Relaxed surfaces of Y4ZrRuRhN (C2)

Miller indices refer to the conventional cell with roughly a = 15.7 Å, b = 6.4 Å, c = 6.8 Å, beta = 95.5°. A slab's termination, or an adsorbate's site, needn't be the most stable one. Unless it was free, the lattice is the bulk crystal's, which may come from another functional.

A (100) slab (4 N, 4 Rh, 4 Ru, 16 Y and 4 Zr atoms), relaxed in r2SCAN with the first 12 atoms held:
32
Lattice="6.4378 0 0 0 6.7851 0 0 0 29.0832" pbc="T T F"
Y 2.878 1.741 12.636
Y 3.522 5.114 12.646
N 4.82 3.046 13.111
N 1.601 6.455 13.123
Y 6.097 0.974 13.598
Y 0.304 4.387 13.588
Rh 1.339 2.491 15.502
Y 4.105 3.3 15.505
Ru 5.11 5.886 15.542
Y 2.329 6.687 15.486
Zr 6.001 0.951 17.035
Zr 0.401 4.343 17.035
Y 5.753 0.712 7.846
Rh 4.575 3.168 7.848
Ru 1.982 6.59 7.806
Y 0.798 4.107 7.881
Zr 2.819 1.688 9.197
Zr 3.607 5.139 9.211
Rh 4.604 0.18 10.74
Y 5.52 2.841 10.735
Ru 1.859 3.555 10.674
Y 0.925 6.209 10.733
Y 2.343 2.032 18.494
Y 4.112 5.423 18.486
Ru 5.139 2.758 18.636
Rh 1.326 6.155 18.669
Y 6.201 0.893 20.511
Y 0.238 4.28 20.506
N 1.776 2.212 20.782
N 4.692 5.634 20.793
Y 3.5 3.622 21.232
Y 2.967 0.232 21.276

A (110) slab (4 N, 4 Rh, 4 Ru, 16 Y and 4 Zr atoms), relaxed in r2SCAN with the first 13 atoms held:
32
Lattice="6.7851 0 0 -0.8139 8.471 0 0 0 26.2879" pbc="T T F"
N 1.298 0.575 10.856
Zr 5.971 4.649 11.233
Rh 4.119 2.875 11.518
Y 2.555 8.11 11.853
Y 1.53 2.484 12.428
Y 5.928 7.874 12.452
Rh 1.039 5.71 12.683
Y 3.627 5.35 13.605
N 3.859 7.812 13.829
Y 4.928 1.826 14.078
Ru 0.729 1.479 15.022
Y 0.229 4.657 15.241
Y 1.788 7.776 15.196
Y 3.662 8.027 7.694
N 4.502 1.672 8.137
Y 4.947 3.905 8.06
Y 2.484 1.825 9.245
Ru 0.623 3.989 9.22
Y 0.267 7.053 9.329
Y 5.998 1.452 9.911
Ru 4.456 6.727 10.059
Zr 2.611 4.983 10.465
Y 5.129 7.519 15.827
Ru 4.4 4.404 16.239
Zr 2.589 2.553 16.417
N 0.497 6.63 16.923
Zr 5.942 2.235 17.132
Rh 4.069 0.371 17.439
Y 2.482 5.74 17.837
Y 1.503 0.124 18.292
Y 6.035 5.352 18.341
Rh 1.098 3.301 18.44

A (30-1) slab (10 N, 10 Rh, 10 Ru, 40 Y and 10 Zr atoms), relaxed in r2SCAN:
80
Lattice="6.4378 0 0 0 24.4193 0 0 0 25.0392" pbc="T T F"
Y 0.318 9.859 7.721
Y 2.785 22.177 7.684
Y 5.667 0.913 7.832
Y 4.029 13.189 7.783
Zr 2.589 2.709 8.181
Zr 0.55 14.9 8.216
Rh 1.444 12.499 8.299
Ru 1.746 0.35 8.43
Y 5.99 19.673 8.533
Y 3.633 7.407 8.62
N 1.945 8.778 8.611
Y 4.16 16.768 8.643
Rh 1.431 17.271 8.561
N 1.235 21.025 8.61
Y 5.499 4.547 8.673
Ru 1.687 4.89 8.714
Y 0.526 7.359 9.895
Y 2.731 10.491 9.87
Y 2.651 19.597 9.854
Ru 5.156 14.554 9.989
Y 0.494 22.711 9.955
Rh 4.511 2.347 10.055
Zr 6.153 12.141 10.237
Rh 4.248 21.921 10.238
N 4.869 6.122 10.345
Ru 5.405 9.733 10.31
N 4.787 18.362 10.28
Zr 3.475 24.372 10.304
Y 0.811 1.902 10.818
Y 2.416 14.072 10.786
Y 0.284 16.998 10.884
Y 2.965 4.771 10.951
Y 5.388 20.001 11.939
Y 4.264 7.817 12.004
Y 3.482 17.107 12.043
Y 6.188 4.884 12.085
Rh 1.457 12.029 12.413
Ru 1.791 24.207 12.435
Zr 0.581 9.608 12.52
N 1.628 15.708 12.472
Zr 2.624 21.818 12.52
N 1.628 3.508 12.567
Rh 1.457 7.187 12.626
Ru 1.791 19.428 12.604
Y 3.482 2.109 12.996
Y 4.264 11.399 13.035
Y 6.188 14.332 12.954
Y 5.388 23.634 13.101
Y 2.965 14.445 14.088
Y 0.284 2.218 14.155
Y 0.811 17.314 14.222
Y 2.416 5.144 14.253
Ru 5.405 9.483 14.729
N 4.869 13.093 14.694
Zr 3.475 19.263 14.735
N 4.787 0.853 14.759
Zr 6.153 7.075 14.803
Rh 4.248 21.714 14.801
Ru 5.156 4.662 15.05
Rh 4.511 16.869 14.984
Y 0.526 11.857 15.144
Y 0.494 20.924 15.084
Y 2.731 8.725 15.17
Y 2.651 24.039 15.185
Ru 1.687 14.326 16.325
Y 4.16 2.448 16.396
N 1.945 10.437 16.428
Y 3.633 11.809 16.42
Y 5.499 14.669 16.366
N 1.235 22.61 16.429
Rh 1.431 1.945 16.478
Y 5.99 23.962 16.506
Ru 1.746 18.866 16.609
Rh 1.444 6.717 16.74
Zr 0.55 4.316 16.823
Zr 2.589 16.507 16.858
Y 5.667 18.303 17.207
Y 4.029 6.027 17.256
Y 0.318 9.357 17.319
Y 2.785 21.458 17.355

A (11-1) slab (6 N, 6 Rh, 6 Ru, 24 Y and 6 Zr atoms), relaxed in r2SCAN with the first 18 atoms held:
48
Lattice="8.51 0 0 3.084 8.8301 0 0 0 28.7085" pbc="T T F"
Y 9.1 7.023 11.949
Y 6.366 1.98 12.205
Rh 5.393 4.71 12.796
Zr 3.163 3.01 12.912
Ru 4.024 0.639 13.194
Y 0.813 0.644 13.486
Y 8.542 4.156 13.755
Y 6.514 6.957 14.211
N 7.413 2.027 14.349
N 8.964 6.426 14.358
Y 2.883 5.93 14.507
Y 9.38 8.712 14.923
Y 5.535 3.393 15.23
Rh 2.276 3.432 15.541
Zr 3.155 1.017 15.782
Ru 4.063 8.162 15.925
Y 8.451 2.036 16.504
Y 8.801 5.823 16.76
Y 6.966 7.145 7.772
Rh 2.846 0.856 8.352
Zr 3.825 8.048 8.507
Ru 4.661 5.859 8.801
Y 10.024 5.751 8.95
Y 6.092 0.38 9.231
Y 4.182 3.102 9.594
N 8.095 7.042 9.703
Y 9.009 2.157 9.94
N 6.497 2.555 9.907
Y 6.953 4.835 10.292
Y 6.157 8.413 10.71
Rh 11.377 8.501 10.985
Ru 1.629 4.339 11.285
Zr 3.798 6.056 11.256
Zr 5.597 6.83 17.436
Rh 7.84 8.524 17.426
Ru 6.507 4.419 17.745
Y 3.262 4.443 18.006
Y 10.978 8.039 18.403
N 8.352 1.481 18.814
Y 5.82 1.912 18.782
N 9.823 5.849 19.007
Y 2.122 0.973 19.151
Y 8.706 3.669 19.459
Y 7.892 7.081 19.745
Rh 4.733 7.123 19.905
Zr 5.525 4.785 20.221
Ru 3.593 3.225 20.442
Y 2.452 5.681 20.943

A (31-1) slab (6 N, 6 Rh, 6 Ru, 24 Y and 6 Zr atoms), relaxed in r2SCAN with the first 18 atoms held:
48
Lattice="9.3532 0 0 2.1161 10.1457 0 0 0 26.0846" pbc="T T F"
Y 10.381 9.907 11.221
Y 5.18 5.95 11.257
Y 4.894 2.487 11.563
Y 8.86 6.597 12.075
Y 2.122 4.378 12.348
Zr 4.055 8.847 12.371
Rh 2.638 1.127 12.908
Rh 2.066 7.286 12.885
N 4.504 4.319 13.043
N 9.193 4.336 13.044
Ru 6.932 1.35 13.241
Ru 6.364 7.572 13.171
Y 6.897 4.266 13.711
Zr 7.093 9.944 13.705
Y 9.5 2.046 14.029
Y 4.154 6.159 14.529
Y 3.834 2.728 14.828
Y 10.102 8.916 14.864
Y 9.287 2.954 7.789
Y 2.034 9.569 8.069
Y 3.946 3.727 8.55
Y 6.441 1.361 8.749
Zr 8.42 5.969 8.853
N 8.902 1.304 9.302
Rh 6.613 4.2 9.293
N 4.294 1.621 9.443
Rh 9.204 8.302 9.399
Ru 1.254 4.526 9.484
Ru 3.976 8.497 9.766
Y 2.022 1.308 9.995
Zr 2.115 6.913 10.115
Y 6.68 9.201 10.333
Y 8.567 3.193 10.976
Y 9.817 5.463 15.103
Y 4.453 9.566 15.8
Zr 6.943 1.754 15.98
Y 7 7.335 16.087
Rh 5.004 0.147 16.353
Rh 7.67 4.207 16.597
Ru 9.165 0.417 16.66
N 4.735 7.09 16.651
Ru 2.341 4.438 16.803
N 9.423 7.364 16.78
Zr 0.651 2.661 17.242
Y 2.565 7.285 17.306
Y 5.01 4.96 17.558
Y 9.166 9.245 18.029
Y 9.183 5.698 18.284

A (111) slab (6 N, 6 Rh, 6 Ru, 24 Y and 6 Zr atoms), relaxed in r2SCAN with the first 16 atoms held:
48
Lattice="8.51 0 0 -1.7862 9.1811 0 0 0 28.1067" pbc="T T F"
Y 4.978 4.435 12.031
Y -0.94 6.683 12.205
N 7.407 4.225 12.504
N 6.523 8.805 12.519
Y 7.271 1.761 12.796
Y 1.347 4.013 13.012
Zr 2.263 7.257 13.315
Y 1.677 0.328 13.984
Rh 4.936 0.631 14.061
Ru 3.798 5.564 14.421
Y 5.394 7.951 14.557
Y 6.991 4.501 14.843
Rh 0.033 6.93 14.987
Ru 0.753 2.691 15.378
Y 3.964 2.98 15.42
Zr 1.622 5.212 16.076
Y 5.693 9.117 7.826
Y 1.286 2.688 7.956
N 1.123 0.152 8.16
N 0.633 4.769 8.54
Y -0.489 6.745 8.485
Y 3.585 0.15 8.648
Zr 4.766 3.231 8.95
Y 2.458 5.546 9.614
Rh 5.626 5.905 9.63
Ru 6.206 1.479 9.886
Y -0.755 3.925 10.207
Y 0.878 0.428 10.533
Rh 2.558 2.881 10.506
Ru 1.406 7.862 10.927
Y 4.604 8.121 11.062
Zr 4.046 1.179 11.668
Y 2.547 8.482 16.423
Y 6.904 1.549 16.627
N 4.983 8.263 16.94
N 5.834 3.692 17.042
Y 4.776 5.804 17.207
Y -1.084 8.112 17.349
Zr 1.682 2.114 17.678
Y -0.742 4.394 18.338
Rh 2.436 4.557 18.396
Ru 3.41 0.374 18.775
Y 4.745 2.848 19.003
Rh 8 1.719 19.184
Y 4.702 8.636 19.216
Y 1.414 6.9 19.553
Ru -1.342 7.042 19.839
Zr 1.244 0.158 20.258

A (311) slab (8 N, 8 Rh, 8 Ru, 32 Y and 8 Zr atoms), relaxed in r2SCAN with the first 25 atoms held:
64
Lattice="9.3532 0 0 -3.297 10.8919 0 0 0 28.6938" pbc="T T F"
Zr 4.287 5.784 11.898
Rh 4.182 3.051 12.523
Ru 8.481 2.8 12.84
Y 9.16 0.008 12.932
Y 1.285 9.534 12.978
N -1.108 10.203 12.953
N 3.581 10.204 12.97
Rh 1.948 6.728 13.127
Ru 6.242 6.423 13.387
Zr 6.172 3.74 14.016
Y -0.543 5.719 14.168
Y 4.204 8.22 14.324
Y 2.865 1.272 14.369
Y 3.144 5.004 14.937
Y -1.458 8.937 14.952
Y 6.545 0.534 15.106
Zr -0.144 2.541 15.258
Rh 5.807 10.699 15.883
Ru 0.752 10.448 16.2
Y 6.207 6.29 16.337
N -0.85 6.96 16.33
N 3.814 6.959 16.313
Y 1.432 7.656 16.292
Rh 6.87 3.484 16.487
Ru 1.811 3.179 16.746
Y 2.337 7.888 7.864
Y 6.227 0.565 8.362
Y 1.378 4.456 8.451
Y 5.946 7.009 8.598
Zr -0.777 9.066 8.617
Rh -0.804 6.505 9.156
Ru 3.431 6.048 9.46
N 6.635 2.291 9.601
Y 4.229 3.204 9.63
Y -0.323 1.82 9.748
Rh 6.25 9.897 9.657
N 1.86 2.702 9.75
Ru 1.311 9.658 9.869
Zr 1.206 6.99 10.686
Y 2.545 0.531 10.937
Y 7.32 4.493 10.883
Y 3.895 8.975 10.85
Y -1.798 8.226 11.582
Y 6.254 1.279 11.669
Y 1.605 3.777 11.87
Zr 1.736 0.515 17.384
Y 4.405 2.471 17.536
Y -0.21 4.97 17.684
Y 4.449 8.906 17.702
Y 7.921 1.669 18.35
Y 3.572 5.673 18.384
Y -1.189 8.17 18.435
Zr 1.448 10.097 18.647
Rh 1.449 7.339 19.118
N -0.757 3.537 19.41
Ru 5.627 7.382 19.541
N 4.538 3.494 19.625
Y 1.418 3.011 19.735
Rh 2.484 0.259 19.78
Y 6.544 4.535 19.818
Ru 3.462 10.62 20.101
Zr 3.305 8.2 20.618
Y 6.087 10.022 20.655
Y 4.583 1.712 20.887
